Relaxed crystal structures

In2O(PO4) (P-1), relaxed in r2SCAN:
{"group": "P-1", "cell": {"a": 5.261, "b": 6.369, "c": 6.835, "alpha": 107.67, "beta": 109.26, "gamma": 95.76}, "sites": [["In", "2i", 0.0696, 0.2878, 0.0129], ["In", "2i", 0.3333, 0.8688, 0.7295], ["P", "2i", 0.3339, 0.3194, 0.6042], ["O", "2i", 0.1015, 0.3062, 0.3898], ["O", "2i", 0.2088, 0.1751, 0.711], ["O", "2i", 0.256, 0.9866, 0.0358], ["O", "2i", 0.4218, 0.7671, 0.4375], ["O", "2i", 0.4429, 0.5636, 0.7748]]}

CdSe2O5 (C2/c), relaxed in r2SCAN:
{"group": "C2/c", "cell": {"a": 8.118, "b": 11.366, "c": 6.071, "beta": 119.77}, "sites": [["Cd", "4e", 0, 0.0869, 0.25], ["Se", "8f", 0.1445, 0.3574, 0.1195], ["O", "4e", 0, 0.4149, 0.25], ["O", "8f", 0.1594, 0.0657, 0.6827], ["O", "8f", 0.2007, 0.2209, 0.2311]]}
